Relaxed structures from a DFT study of an O vacancy near the interface of amorphous HfO2 on amorphous In3GaZn2O8

They can include metastable forms and reference structures, such as a clean host or a free molecule. Learned potentials proposed many of the starting structures, and made any amorphous part.

A periodic cell (Ga10Hf40In30O159Zn20), relaxed in r2SCAN:
259
Lattice="11 0 0 0 11 0 0 0 26.6804" pbc="T T T"
In 1.744 9.227 0.202
O 4.312 5.729 0.335
O 5.053 -0.001 0.524
Ga 0.821 4.077 0.735
O 3.446 8.221 0.806
In 9.581 1.863 0.944
O 10.499 5.402 1
Zn 5.19 1.895 1.113
O 0.461 7.743 1.065
O 7.012 5.321 1.436
Zn 6.892 7.367 1.433
O 7.379 9.684 1.499
O 8.885 7.394 1.586
In 9.58 9.442 1.696
O 0.674 10.17 1.82
In 1.889 0.922 1.94
O 0.608 2.59 1.88
O 1.964 5.038 1.994
In 4.869 9.493 1.98
In 3.655 6.468 2.161
Ga 0.703 6.411 2.322
O 3.585 2.114 2.377
Zn 7.26 0.358 2.495
O 9.274 0.392 2.47
In 8.864 5.383 2.476
O 6.429 2.233 2.631
O 9.162 3.228 2.715
Zn 6.149 4.169 2.78
O 5.364 7.594 2.789
O 3.105 10.392 2.979
Zn 3.04 3.73 3.269
O 4.539 4.997 3.523
O 1.919 7.298 3.484
O 5.789 10.621 3.637
Zn 4.313 0.878 3.793
O 10.636 5.792 3.751
In 1.476 9.345 3.756
In 10.989 3.343 3.92
Zn 7.911 2.356 4.001
O 7.503 5.176 4.065
O 0.687 1.334 4.269
In 10.133 10.859 4.542
In 5.782 6.516 4.714
O 8.177 0.533 4.919
O 1.901 3.807 4.854
O 7.236 7.845 5.209
O 3.576 1.395 5.449
In 0.414 6.868 5.402
In 6.689 9.736 5.36
O 9.816 3.728 5.596
O 7.155 2.951 5.716
Ga 8.036 4.633 5.786
O 3.915 6.771 5.833
O 1.758 8.639 5.898
In 1.6 1.519 6.178
In 2.873 5.013 6.245
O 6.259 5.302 6.403
O 4.679 9.655 6.353
O 10.083 8.065 6.472
O 10.832 0.183 6.615
Ga 3.447 8.315 6.687
Ga 4.265 0.399 6.846
In 7.726 1.308 6.91
Zn 5.594 3.442 6.961
O 1.043 5.72 7.094
Zn 0.408 9.37 7.111
O 7.508 10.274 7.221
O 8.842 5.44 7.297
O 5.635 1.453 7.433
O 3.842 3.965 7.631
In 10.486 4.028 7.624
O 2.694 0.366 7.786
Ga 9.104 7.214 7.756
O 0.945 2.515 7.915
O 9.1 2.312 8.081
Zn 6.501 6.018 8.133
O 2.987 8.089 8.502
In 10.389 0.636 8.624
O 7.556 7.596 8.698
O 6.403 4.019 8.844
Zn 1.381 6.745 8.934
O 0.611 9.802 8.991
O 10.39 7.047 9.148
In 7.08 9.711 9.14
Zn 5.466 1.303 9.436
Zn 2.135 2.145 9.4
In 2.725 10.03 9.467
In 4.425 4.422 9.647
O 4.944 10.389 9.612
O 10.054 4.281 9.741
O 5.353 6.39 9.737
O 9.133 10.05 9.736
O 7.329 1.115 9.754
In 8.069 3.294 9.782
O 4.042 2.418 9.941
O 2.661 5.627 10.069
Ga 10.545 8.777 10.278
O 10.47 1.282 10.548
In 3.727 7.365 10.593
O 2.301 0.582 10.743
Ga 9.798 5.94 10.707
O 1.228 7.788 10.783
In 6.986 7.058 11.045
O 8.012 5.275 11.148
O 6.604 9.083 11.147
O 1.658 3.057 11.178
In 8.613 0.564 11.308
O 9.171 7.678 11.28
O 3.458 9.16 11.534
Ga 5.109 10.12 11.596
In 10.631 3.09 11.692
O 8.518 2.709 11.796
Zn 0.785 0.392 11.878
In 3.562 1.968 11.974
O 4.043 4.142 12.035
In 2.023 4.917 12.016
O 10.848 5.272 12.134
O 10.836 9.696 12.069
O 5.419 0.895 12.242
O 5.227 6.838 12.435
In 1.362 8.337 12.796
Zn 8.075 4.278 12.903
O 8.055 10.651 13.045
In 9.125 8.77 13.091
O 10.781 1.484 13.17
Ga 4.963 5.184 13.211
O 2.251 6.478 13.431
O 2.583 0.996 13.565
O 5.165 9.847 13.64
O 6.387 4.179 13.738
O 1.18 3.891 13.889
O 7.659 7.612 13.947
O 10.669 7.558 13.915
Zn 5.803 8.023 13.945
Hf 6.339 0.418 14.208
O 9.261 4.621 14.384
Hf 0.062 5.641 14.372
Zn 3.361 10.378 14.363
Zn 9.768 0.705 14.726
Hf 1.16 2.047 14.693
O 2.245 8.776 14.693
O 5.2 1.958 15.049
O 4.311 5.324 14.961
O 8.046 0.451 15.393
Hf 3.095 6.968 15.383
O 0.464 10.938 15.382
Zn 8.287 6.736 15.511
O 10.419 2.426 15.69
Hf 5.821 3.927 15.719
O 4.87 7.98 15.655
O 1.502 5.829 15.938
O 5.797 10.772 16.143
O 2.451 2.43 16.212
O 10.007 5.992 16.241
O 7.487 2.834 16.338
O 6.951 5.476 16.345
O 3.083 10.768 16.299
Hf 9.256 3.908 16.401
Hf 1.349 9.747 16.674
Hf 4.322 1.261 16.819
O 7.626 7.975 16.996
Hf 5.783 8.949 17.179
Hf 7.77 0.958 17.317
O 4.684 3.431 17.307
O 2.478 7.844 17.301
O 10.78 8.317 17.374
O 0.089 4.127 17.611
O 9.457 10.712 17.647
Hf 0.61 6.445 17.689
Hf 1.97 3.345 17.906
O 8.598 4.669 18.196
O 5.916 1.296 18.291
O 9.198 2.093 18.27
Hf 7.056 6.04 18.319
Hf 9.01 8.835 18.313
O 5.283 7.402 18.408
O 4.466 9.906 18.522
O 7.196 10.049 18.498
O 1.269 10.687 18.471
O 3.34 1.926 18.661
O 2.16 5.185 18.748
O 0.864 2.146 19.116
Hf 10.455 0.578 19.23
O 5.958 4.844 19.332
Hf 5.217 3.028 19.422
Hf 10.003 3.695 19.436
Hf 3.576 8.158 19.362
O 10.643 5.889 19.513
O 8.312 7.215 19.468
O 1.453 7.726 19.736
O 9.99 9.501 19.979
Hf 5.872 10.71 20.022
Hf 2.479 0.686 20.066
O 6.803 2.455 20.48
O 4.491 1.045 20.716
O 9.795 1.953 20.711
O 8.674 4.531 20.731
Hf 1.492 5.79 20.654
O 3.596 6.603 20.669
O 2.692 9.716 20.726
O 5.061 9.052 20.914
O 0.617 0.197 20.998
O 0.452 4.004 21.036
O 4.275 3.706 21.135
Hf 9.255 6.379 21.14
Hf 0.675 9.088 21.188
O 7.306 10.676 21.369
O 2.276 1.942 21.693
O 0.067 6.997 21.886
Hf 7.447 3.494 21.982
Hf 0.295 2.155 22.07
O 7.984 7.638 22.09
Hf 4.372 5.504 22.219
O 6.385 5.219 22.394
O 2.229 5.639 22.543
Hf 4.119 2.155 22.641
Hf 3.881 9.134 22.588
Hf 8.164 9.551 22.668
O 1.938 8.568 22.82
O 10.181 9.425 22.779
O 4.16 0.025 23.123
O 8.841 5.408 23.083
O 6.151 2.362 23.23
O 8.853 2.639 23.268
O 4.779 7.379 23.294
O 4.011 4.062 23.623
O 0.589 0.683 23.709
O 0.397 3.257 23.805
Hf 7.23 6.609 23.815
Hf 1.326 6.872 23.833
O 8.583 10.951 24.235
O 7.235 8.672 24.278
O 3.181 1.845 24.546
Hf 9.688 4.224 24.532
Hf 7.485 1.731 24.676
Hf 10.472 10.28 24.671
O 6.097 0.204 24.917
O 10.924 5.9 24.936
O 3.688 9.203 24.922
O 5.744 5.793 25.021
O 2.778 6.326 25.056
O 0.531 8.514 25.215
Hf 4.096 0.137 25.27
Hf 1.141 1.919 25.256
O 8.016 3.535 25.483
O 8.394 6.291 25.492
Hf 3.872 4.294 25.603
Hf 4.465 7.368 25.624
Hf 7.222 9.929 26.097
O 10.8 0.606 26.172
O 10.573 3.166 26.201
O 9.249 9.169 26.207
O 5.304 3.095 26.301
O 2.154 3.524 26.266
Hf 10.014 7.13 26.344
Zn 6.732 4.674 26.358
O 2.356 0.319 26.5
O 7.904 0.982 26.617
O 6.017 8.296 26.589

A periodic cell (Ga10Hf40In30O159Zn20, charge +2), relaxed in HSE06:
259
Lattice="11 0 0 0 11 0 0 0 26.6804" pbc="T T T"
O 5.195 3.302 0.086
O 4.451 5.824 0.298
In 1.77 9.336 0.298
O 4.926 10.978 0.572
Ga 0.844 4.152 0.683
O 3.452 8.231 0.656
In 9.649 1.845 0.936
O 10.534 5.604 0.898
Zn 4.652 1.783 1.081
O 0.295 8.091 1.244
O 7.059 5.384 1.404
O 7.595 9.903 1.527
Zn 6.86 7.47 1.613
O 1.957 5.157 1.843
In 9.589 9.352 1.843
Zn 5.728 4.075 1.927
O 0.502 2.886 2.036
In 3.666 6.505 2.05
In 4.54 9.515 1.979
O 10.354 0.283 2.265
Ga 0.688 6.49 2.34
O 8.708 7.456 2.293
Zn 6.892 0.378 2.447
In 8.849 5.224 2.378
O 2.297 10.16 2.436
In 1.436 1.072 2.484
O 3.265 2.099 2.468
O 6.03 2.18 2.746
O 8.972 3.112 2.686
O 5.261 7.686 2.814
Zn 2.96 3.905 3.217
O 4.624 4.983 3.291
O 2.104 7.263 3.264
O 10.545 5.802 3.621
O 5.363 10.594 3.585
Zn 4.474 1.348 3.863
Zn 7.621 2.458 3.94
O 10.393 9.143 3.934
In 1.516 9.012 4.005
In 10.968 3.624 4.052
O 7.926 0.424 4.29
O 7.899 5.544 4.287
O 0.594 1.458 4.404
In 9.931 0.16 4.535
In 9.094 7.399 4.521
In 5.713 6.457 4.64
O 1.897 3.999 4.793
O 7.136 8.02 4.944
In 6.533 9.9 5.258
O 3.416 1.151 5.409
O 7.133 2.911 5.744
O 9.799 3.702 5.696
O 3.836 6.84 5.75
Ga 8.061 4.568 5.886
O 1.888 9.095 5.973
In 1.522 1.257 6.301
In 2.587 5.229 6.299
O 6.243 5.332 6.31
O 9.846 7.879 6.419
O 4.76 9.625 6.443
O 10.668 0.04 6.503
Ga 3.443 8.346 6.72
Ga 4.189 0.323 6.891
Zn 5.438 3.536 6.896
Zn 0.203 9.143 6.99
O 7.461 10.432 7.056
In 7.498 1.463 7.273
O 5.423 1.555 7.395
O 8.711 5.295 7.493
O 0.976 5.557 7.496
O 3.767 4.176 7.559
In 10.544 4.014 7.72
O 2.662 0.29 7.872
Ga 9.112 7.056 7.858
O 0.841 2.309 7.953
O 9.119 2.34 8.111
Zn 6.456 5.965 8.115
O 2.988 8.046 8.495
In 10.328 0.593 8.575
O 7.499 7.587 8.613
O 6.341 3.988 8.782
O 0.464 9.745 8.853
Zn 1.384 6.689 9.048
In 6.999 9.638 8.988
O 10.34 7.046 9.233
Zn 2.068 2.039 9.44
Zn 5.348 1.288 9.46
In 2.565 9.882 9.515
O 4.976 10.366 9.507
O 7.257 1.232 9.586
In 4.338 4.426 9.588
O 5.358 6.339 9.739
O 9.005 10.059 9.655
In 8.04 3.424 9.783
O 10.049 4.269 9.813
O 3.954 2.443 9.918
O 2.685 5.654 10.229
Ga 10.461 8.799 10.257
O 10.404 1.214 10.525
O 2.265 0.494 10.746
In 3.809 7.324 10.687
O 1.238 7.956 10.72
Ga 9.797 5.939 10.781
In 6.987 7.056 11.021
O 8.004 5.279 11.149
O 6.585 9.057 11.054
In 8.485 0.583 11.183
O 1.629 3.009 11.195
O 9.129 7.685 11.301
O 3.513 9.149 11.485
Ga 5.132 10.116 11.525
In 10.602 3.048 11.638
O 8.48 2.698 11.744
Zn 0.724 0.386 11.873
In 3.557 1.94 11.959
O 5.426 0.885 12.136
O 4.046 4.078 12.082
In 2.044 4.834 12.098
O 10.785 9.685 12.053
O 10.868 5.258 12.159
O 5.263 6.806 12.434
In 1.315 8.311 12.784
Zn 8.102 4.239 12.916
O 8.014 10.681 12.944
In 9.106 8.808 13.085
O 10.819 1.53 13.17
Ga 4.979 5.149 13.211
O 2.287 6.5 13.396
O 2.625 1.008 13.564
O 5.191 9.868 13.602
O 6.415 4.17 13.736
O 1.232 3.917 13.932
O 10.653 7.554 13.894
Zn 5.818 8.041 13.921
O 7.679 7.685 13.995
Hf 6.383 0.409 14.173
Zn 3.385 10.369 14.338
O 9.277 4.631 14.394
Hf 0.075 5.644 14.373
Zn 9.825 0.754 14.731
Hf 1.215 2.052 14.691
O 2.246 8.78 14.662
O 5.26 1.948 15.032
O 4.361 5.333 14.965
O 8.104 0.411 15.35
Hf 3.132 6.981 15.355
O 0.529 10.975 15.387
Zn 8.328 6.737 15.504
O 4.899 7.997 15.638
O 10.473 2.45 15.69
Hf 5.88 3.918 15.711
O 1.538 5.86 15.915
O 5.872 10.768 16.126
O 2.515 2.418 16.212
O 10.053 5.983 16.248
O 7.546 2.809 16.325
O 3.148 10.754 16.286
Hf 9.297 3.91 16.413
O 7.036 5.44 16.358
Hf 1.405 9.756 16.655
Hf 4.388 1.248 16.797
O 7.686 7.95 17.021
Hf 5.849 8.94 17.153
Hf 7.84 0.936 17.282
O 4.76 3.406 17.301
O 2.535 7.846 17.286
O 10.842 8.311 17.372
O 0.156 4.126 17.616
O 9.528 10.696 17.644
Hf 0.669 6.441 17.668
Hf 2.031 3.332 17.897
O 8.665 4.649 18.226
O 5.994 1.28 18.276
O 9.271 2.071 18.264
Hf 7.122 6.029 18.322
Hf 9.078 8.824 18.312
O 5.35 7.388 18.382
O 4.549 9.893 18.507
O 7.271 10.041 18.479
O 1.341 10.681 18.47
O 3.414 1.926 18.654
O 2.231 5.177 18.728
O 0.939 2.138 19.121
Hf 10.53 0.565 19.219
O 6.029 4.824 19.335
Hf 3.653 8.145 19.32
Hf 5.294 3.001 19.392
Hf 10.085 3.671 19.428
O 10.731 5.881 19.522
O 8.399 7.193 19.47
O 1.536 7.716 19.733
Hf 2.564 0.674 20.049
O 10.073 9.489 19.985
Hf 5.966 10.707 19.995
O 6.878 2.426 20.472
Hf 1.589 5.777 20.623
O 4.578 1.039 20.691
O 9.884 1.938 20.709
O 3.678 6.6 20.654
O 2.787 9.702 20.709
O 8.794 4.514 20.771
O 5.17 9.042 20.876
O 0.711 0.19 20.991
O 0.549 3.991 21.032
O 4.379 3.678 21.138
Hf 9.37 6.369 21.112
Hf 0.773 9.081 21.165
O 7.388 10.667 21.374
O 2.382 1.918 21.701
Hf 7.531 3.461 21.948
O 0.183 6.987 21.891
Hf 0.401 2.144 22.041
O 8.105 7.658 22.068
Hf 4.484 5.482 22.171
O 6.503 5.207 22.354
O 2.351 5.602 22.52
Hf 4.01 9.114 22.533
Hf 4.225 2.155 22.62
Hf 8.268 9.561 22.659
O 2.057 8.558 22.804
O 10.287 9.421 22.808
O 4.272 0.026 23.082
O 8.943 5.437 23.116
O 4.942 7.341 23.221
O 6.27 2.34 23.257
O 8.963 2.628 23.256
O 4.171 4.065 23.643
O 0.66 0.684 23.714
Hf 7.316 6.635 23.716
O 0.51 3.228 23.806
Hf 1.482 6.862 23.766
O 7.298 8.689 24.259
O 8.685 10.925 24.28
Hf 9.821 4.183 24.463
O 3.328 1.861 24.572
Hf 7.618 1.727 24.667
Hf 10.596 10.275 24.674
O 3.904 9.154 24.773
O 0.041 5.914 24.857
O 6.199 0.244 25.027
O 5.883 5.83 24.992
O 2.943 6.306 25.024
Hf 4.175 0.081 25.179
Hf 1.276 1.879 25.263
O 0.651 8.49 25.254
O 8.107 3.559 25.445
O 8.495 6.41 25.511
Hf 3.914 4.377 25.598
Hf 4.633 7.41 25.568
Hf 7.375 9.927 26.096
O 2.364 0.172 26.235
O 10.906 0.597 26.203
O 10.647 3.181 26.22
Zn 7.077 4.956 26.234
Hf 10.185 7.162 26.203
O 9.333 9.124 26.248
O 2.208 3.548 26.252
O 8.013 1.029 26.631
O 6.133 8.363 26.677

A periodic cell (Ga10Hf40In30O159Zn20, charge +2), relaxed in HSE06:
259
Lattice="11 0 0 0 11 0 0 0 26.6804" pbc="T T T"
O 5.206 3.304 0.066
O 4.454 5.82 0.294
In 1.809 9.341 0.349
O 4.918 0.011 0.499
Ga 0.861 4.141 0.692
O 3.505 8.243 0.685
In 9.618 1.847 0.921
O 10.595 5.546 0.922
Zn 4.63 1.784 1.075
Zn 6.882 7.203 1.345
O 0.327 8.104 1.288
O 7.078 5.214 1.372
O 7.497 9.909 1.534
O 8.806 7.338 1.616
In 9.527 9.341 1.821
In 4.989 9.386 1.765
O 1.988 5.141 1.862
Zn 5.71 4.021 1.99
O 0.477 2.897 2.05
In 3.682 6.508 2.062
O 10.218 0.288 2.3
In 8.885 5.225 2.34
Ga 0.718 6.489 2.33
O 2.113 10.21 2.367
Zn 6.943 0.43 2.491
In 1.379 1.098 2.479
O 3.25 2.088 2.461
O 8.967 3.122 2.705
O 5.427 7.549 2.717
O 6.016 2.161 2.762
Zn 2.971 3.89 3.231
O 4.627 4.968 3.314
O 2.126 7.253 3.284
O 5.376 10.519 3.518
O 10.521 5.899 3.622
Zn 4.406 1.204 3.808
In 1.449 9.021 3.895
O 10.274 9.079 3.901
Zn 7.602 2.509 3.961
In 10.959 3.616 4.06
O 7.892 0.475 4.346
O 7.935 5.585 4.263
O 0.56 1.456 4.412
In 9.898 0.142 4.53
In 5.769 6.48 4.6
In 9.183 7.349 4.672
O 1.877 4.033 4.779
O 7.231 8.061 4.846
In 6.54 9.903 5.239
O 3.411 1.143 5.407
O 9.794 3.743 5.69
O 3.858 6.876 5.669
O 7.123 2.969 5.763
Ga 8.071 4.611 5.906
O 1.863 9.194 5.851
In 1.514 1.176 6.296
In 2.601 5.276 6.259
O 6.291 5.421 6.316
O 4.767 9.643 6.403
O 10.64 0.016 6.491
O 9.89 7.887 6.524
Ga 3.404 8.393 6.601
Ga 4.199 0.335 6.893
Zn 5.461 3.577 6.895
Zn 0.277 9.149 7.016
O 7.452 10.428 7.056
In 7.501 1.463 7.251
O 5.428 1.579 7.387
O 3.804 4.257 7.531
O 8.757 5.297 7.51
O 0.998 5.546 7.485
In 10.579 4.004 7.716
O 2.681 0.264 7.89
O 0.846 2.271 7.942
Ga 9.137 7.037 7.938
O 9.123 2.346 8.087
Zn 6.364 6.026 8.146
O 2.855 8.071 8.317
In 10.318 0.594 8.567
O 7.503 7.571 8.66
O 6.329 4.056 8.786
O 0.459 9.771 8.864
Zn 1.462 6.72 9.015
In 7.004 9.64 8.99
O 10.393 7.037 9.281
Zn 5.352 1.306 9.445
Zn 2.098 1.961 9.409
In 2.595 9.781 9.544
O 5.02 10.377 9.507
O 7.263 1.279 9.575
In 4.304 4.468 9.578
O 8.999 10.063 9.656
In 8.036 3.446 9.759
O 10.059 4.262 9.813
O 5.283 6.401 9.816
O 3.958 2.468 9.901
O 2.653 5.658 10.257
Ga 10.48 8.816 10.263
O 10.401 1.196 10.523
O 2.301 0.451 10.737
O 1.3 8.045 10.711
Ga 9.813 5.933 10.798
In 6.999 7.068 10.98
In 3.782 7.181 11.122
O 6.649 9.084 11.089
In 8.466 0.59 11.176
O 1.637 2.969 11.199
O 8.016 5.286 11.151
O 9.149 7.687 11.313
O 3.581 9.151 11.498
Ga 5.174 10.121 11.515
In 10.598 3.027 11.6
O 8.478 2.704 11.725
Zn 0.747 0.393 11.857
In 3.568 1.927 11.939
O 5.443 0.889 12.144
O 4.055 4.082 12.093
In 2.034 4.789 12.118
O 10.789 9.697 12.071
O 10.874 5.241 12.177
O 5.418 6.766 12.528
In 1.316 8.325 12.788
Zn 8.062 4.215 12.903
O 8.039 10.72 12.964
In 9.119 8.826 13.083
O 10.841 1.541 13.162
O 2.618 6.612 13.154
Ga 4.986 5.112 13.261
O 2.636 1.016 13.562
O 5.217 9.877 13.632
O 6.404 4.107 13.777
O 10.694 7.503 13.853
O 1.254 3.955 13.959
Zn 5.883 8.069 13.969
O 7.74 7.763 14.093
Hf 6.393 0.423 14.192
Zn 3.396 10.376 14.328
O 9.213 4.604 14.41
Hf 10.985 5.596 14.379
O 2.248 8.779 14.649
Zn 9.826 0.764 14.71
Hf 1.223 2.053 14.692
O 4.349 5.321 15
O 5.243 1.934 15.07
Hf 3.165 7.014 15.34
O 8.114 0.431 15.364
O 0.534 10.983 15.392
Zn 8.314 6.737 15.564
O 10.478 2.466 15.668
O 4.92 8.003 15.662
Hf 5.861 3.906 15.754
O 1.51 5.946 15.817
O 2.508 2.397 16.225
O 5.901 10.772 16.161
O 10.03 5.961 16.255
O 3.157 10.729 16.283
O 7.521 2.804 16.363
Hf 9.278 3.882 16.439
O 7.006 5.443 16.384
Hf 1.404 9.758 16.667
Hf 4.385 1.22 16.828
O 7.681 7.946 17.067
Hf 5.856 8.948 17.191
Hf 7.832 0.924 17.297
O 4.718 3.402 17.332
O 2.539 7.844 17.276
O 10.841 8.302 17.379
O 0.182 4.136 17.599
Hf 0.685 6.43 17.644
O 9.521 10.694 17.663
Hf 2.059 3.33 17.907
O 9.291 2.09 18.232
O 8.671 4.659 18.233
O 5.991 1.279 18.301
Hf 7.116 6.031 18.348
Hf 9.086 8.819 18.34
O 5.345 7.394 18.41
O 4.544 9.908 18.522
O 7.271 10.04 18.514
O 1.339 10.686 18.474
O 3.409 1.903 18.67
O 2.231 5.198 18.713
O 0.943 2.15 19.123
Hf 10.534 0.578 19.22
O 6.025 4.818 19.348
Hf 3.651 8.156 19.344
Hf 5.287 2.997 19.416
Hf 10.105 3.686 19.425
O 10.737 5.893 19.515
O 8.393 7.195 19.494
O 1.542 7.733 19.751
O 10.066 9.494 20.007
Hf 5.962 10.713 20.025
Hf 2.554 0.682 20.077
O 6.876 2.431 20.487
Hf 1.587 5.793 20.634
O 4.573 1.055 20.707
O 9.881 1.952 20.692
O 3.672 6.6 20.659
O 2.774 9.713 20.734
O 8.794 4.516 20.753
O 5.15 9.044 20.889
O 0.695 0.2 20.999
O 0.545 4.003 21.036
O 4.353 3.691 21.142
Hf 9.37 6.364 21.119
Hf 0.763 9.089 21.188
O 7.379 10.664 21.405
O 2.362 1.928 21.72
O 0.173 6.987 21.9
Hf 7.541 3.481 21.951
Hf 0.373 2.154 22.06
O 8.112 7.644 22.089
Hf 4.468 5.495 22.187
O 6.49 5.214 22.362
O 2.332 5.639 22.541
Hf 3.977 9.118 22.548
Hf 4.213 2.172 22.625
Hf 8.278 9.547 22.672
O 2.026 8.566 22.834
O 10.296 9.409 22.83
O 4.24 0.036 23.068
O 8.937 5.408 23.105
O 8.982 2.619 23.229
O 4.9 7.342 23.24
O 6.267 2.363 23.251
O 4.153 4.078 23.648
O 0.629 0.698 23.722
Hf 7.329 6.616 23.741
O 0.513 3.249 23.816
Hf 1.414 6.871 23.807
O 7.305 8.678 24.271
O 8.697 10.908 24.282
Hf 9.83 4.197 24.486
Hf 7.631 1.708 24.617
O 3.332 1.887 24.574
Hf 10.616 10.251 24.709
O 3.895 9.16 24.767
O 10.992 5.921 24.919
O 6.208 0.23 24.954
O 5.86 5.823 24.989
O 2.899 6.299 25.05
Hf 4.166 0.094 25.157
Hf 1.264 1.867 25.27
O 0.629 8.476 25.309
O 8.12 3.514 25.43
O 8.453 6.369 25.504
Hf 4.582 7.392 25.53
Hf 3.886 4.368 25.602
Hf 7.381 9.961 26.056
O 2.342 0.152 26.16
O 10.901 0.595 26.236
O 10.649 3.162 26.226
Zn 6.936 4.767 26.201
O 9.326 9.181 26.242
O 2.213 3.514 26.28
Hf 10.075 7.168 26.326
O 7.994 1.014 26.605
O 6.088 8.398 26.66
